Relaxed crystal structures

YbZnGe (P63/mmc), relaxed in r2SCAN:
{"group": "P6_3/mmc", "cell": {"a": 4.265, "c": 7.685}, "sites": [["Yb", "2a", 0, 0, 0], ["Zn", "2c", "1/3", "2/3", 0.25], ["Ge", "2d", "1/3", "2/3", 0.75]]}

LuZnAl (P63mc), relaxed in r2SCAN:
{"group": "P6_3mc", "cell": {"a": 4.394, "c": 6.917}, "sites": [["Lu", "2a", 0, 0, 0], ["Zn", "2b", "1/3", "2/3", 0.2963], ["Al", "2b", "1/3", "2/3", 0.7251]]}

LuZnAl (P-6m2), relaxed in r2SCAN:
{"group": "P-6m2", "cell": {"a": 4.388, "c": 6.911}, "sites": [["Lu", "1a", 0, 0, 0], ["Lu", "1b", 0, 0, 0.5], ["Zn", "2h", "1/3", "2/3", 0.2878], ["Al", "2i", "2/3", "1/3", 0.2244]]}

GdZnAl (P63mc), relaxed in r2SCAN:
{"group": "P6_3mc", "cell": {"a": 4.485, "c": 7.257}, "sites": [["Gd", "2a", 0, 0, 0], ["Zn", "2b", "1/3", "2/3", 0.29], ["Al", "2b", "1/3", "2/3", 0.7268]]}
